Relaxed surfaces of PtAlBe4 (P63mc)

Miller indices refer to the conventional cell with roughly a = 4.4 Å, c = 7.1 Å. A slab's termination, or an adsorbate's site, needn't be the most stable one. Unless it was free, the lattice is the bulk crystal's, which may come from another functional.

A (0001) slab (4 Al, 16 Be and 4 Pt atoms), relaxed in r2SCAN with the first 8 atoms held:
24
Lattice="4.3548 0 0 -2.1774 3.7714 0 0 0 27.2361" pbc="T T F"
Be 0 0 11.121
Pt 2.177 1.257 11.556
Be 0 1.249 12.912
Be -1.096 3.147 12.912
Be 1.096 3.147 12.912
Al 2.177 1.257 14.324
Be 0 0 14.729
Pt 0 2.514 15.163
Al 2.177 1.257 7.16
Be 0 0 7.454
Pt 0 2.514 8.084
Be 1.095 0.632 9.312
Be 3.26 0.632 9.312
Be 2.177 2.507 9.312
Al 0 2.514 10.683
Be 1.08 0.623 16.516
Be 3.275 0.623 16.516
Be 2.177 2.524 16.516
Al 0 2.514 17.984
Be 0 0 18.374
Pt 2.177 1.257 18.567
Be 0 1.266 20.134
Be -1.081 3.138 20.134
Be 1.081 3.138 20.134

A (10-10) slab (6 Al, 24 Be and 6 Pt atoms), relaxed in r2SCAN:
36
Lattice="4.3548 0 0 0 7.2141 0 0 0 24.277" pbc="T T F"
Al 0 6.738 7.049
Be 2.177 5.354 7.087
Pt 0 4.086 7.406
Be 1.047 1.817 7.64
Be 3.308 1.817 7.64
Be 2.177 0.022 8.239
Be 2.177 3.591 8.212
Be 1.111 5.451 8.969
Be 3.244 5.451 8.969
Be 2.177 1.796 9.534
Al 0 3.144 9.623
Pt 0 0.462 9.717
Al 2.177 6.768 10.825
Be 0 5.397 10.876
Pt 2.177 4.035 10.954
Be 1.08 1.798 11.494
Be 3.275 1.798 11.494
Be 0 3.592 12.131
Be 0 7.2 12.146
Be 1.08 5.405 12.783
Be 3.275 5.405 12.783
Pt 2.177 0.428 13.323
Be 0 1.79 13.401
Al 2.177 3.161 13.452
Pt 0 4.069 14.56
Be 2.177 5.403 14.743
Al 0 6.751 14.654
Be 1.111 1.844 15.308
Be 3.244 1.844 15.308
Be 2.177 3.629 16.038
Be 2.177 7.198 16.065
Be 1.047 5.424 16.637
Be 3.308 5.424 16.637
Pt 0 0.479 16.871
Be 2.177 1.747 17.19
Al 0 3.131 17.228

A (10-11) slab (8 Al, 32 Be and 8 Pt atoms), relaxed in r2SCAN with the first 18 atoms held:
48
Lattice="4.3548 0 0 2.1774 8.1404 0 0 0 27.0318" pbc="T T F"
Be 2.177 4.647 11.197
Be 3.259 6.523 11.473
Be 5.451 6.523 11.473
Pt 2.177 0.671 11.955
Pt 4.355 4.45 12.512
Be 4.355 1.869 12.591
Be 2.177 7.844 12.868
Be 2.177 5.656 13.133
Al 2.177 3.124 13.237
Al 4.355 6.903 13.794
Be 1.081 1.001 14.251
Be 3.273 1.001 14.251
Be 4.355 2.9 14.539
Be 3.273 4.776 14.815
Be 5.436 4.776 14.815
Pt 2.177 7.064 15.297
Be 2.177 0.122 15.933
Pt 2.177 2.703 15.854
Al 2.177 2.315 7.21
Be 3.287 4.468 7.522
Be 5.423 4.468 7.522
Be 4.355 6.357 7.757
Be 1.14 0.202 8.088
Be 3.215 0.202 8.088
Pt 4.355 2.458 8.809
Pt 2.177 6.215 9.209
Be 2.177 3.645 9.266
Be 2.177 1.459 9.546
Be 4.355 7.394 9.722
Al 4.355 4.862 9.784
Al 4.355 0.458 10.379
Be 1.108 2.757 10.947
Be 3.247 2.757 10.947
Be 4.355 6.072 16.204
Be 4.355 3.896 16.536
Al 4.355 1.356 16.567
Al 2.177 5.085 17.163
Be 3.265 7.357 17.554
Be 5.445 7.357 17.554
Be 2.177 1.133 17.842
Be 1.062 2.99 18.418
Be 3.293 2.99 18.418
Pt 4.355 5.271 18.552
Pt 4.355 0.83 19.003
Be 2.177 6.521 19.258
Be 2.177 4.412 19.582
Be 2.177 1.867 19.845
Al 4.355 7.628 19.84

A (11-20) slab (10 Al, 40 Be and 10 Pt atoms), relaxed in r2SCAN:
60
Lattice="7.2141 0 0 0 7.5427 0 0 0 25.0925" pbc="T T F"
Be 1.702 2.896 7.253
Be 5.309 4.646 7.253
Al 3.157 1.138 7.971
Al 6.764 6.405 7.971
Be 5.51 2.565 8.064
Be 3.637 3.683 8.124
Be 0.03 3.86 8.124
Be 1.902 4.978 8.064
Pt 0.443 1.304 8.413
Pt 4.05 6.239 8.413
Be 5.388 0.624 9.144
Be 1.781 6.919 9.144
Be 1.83 3.162 9.285
Be 5.437 4.38 9.285
Be 3.593 0.027 10.334
Al 6.758 2.546 10.328
Al 3.151 4.997 10.328
Be 7.2 7.516 10.334
Be 1.815 1.243 10.368
Pt 4.065 2.504 10.444
Pt 0.458 5.039 10.444
Be 5.422 6.3 10.368
Be 5.415 0.622 11.442
Be 1.808 6.921 11.442
Be 1.791 3.15 11.466
Be 5.398 4.393 11.466
Al 3.162 1.219 12.546
Pt 0.428 1.286 12.546
Be 5.409 2.499 12.546
Be 3.597 3.765 12.546
Be 7.204 3.777 12.546
Be 1.802 5.044 12.546
Pt 4.035 6.257 12.546
Al 6.769 6.324 12.546
Be 1.791 3.15 13.626
Be 5.398 4.393 13.626
Be 5.415 0.622 13.65
Be 1.808 6.921 13.65
Pt 4.065 2.504 14.648
Pt 0.458 5.039 14.648
Be 1.815 1.243 14.724
Be 5.422 6.3 14.724
Be 3.593 0.027 14.758
Al 6.758 2.546 14.764
Al 3.151 4.997 14.764
Be 7.2 7.516 14.758
Be 1.83 3.162 15.807
Be 5.437 4.38 15.807
Be 5.388 0.624 15.948
Be 1.781 6.919 15.948
Pt 0.443 1.304 16.68
Pt 4.05 6.239 16.68
Be 5.51 2.565 17.029
Be 3.637 3.683 16.968
Be 0.03 3.86 16.968
Be 1.902 4.978 17.029
Al 3.157 1.138 17.121
Al 6.764 6.405 17.121
Be 1.702 2.896 17.839
Be 5.309 4.646 17.839
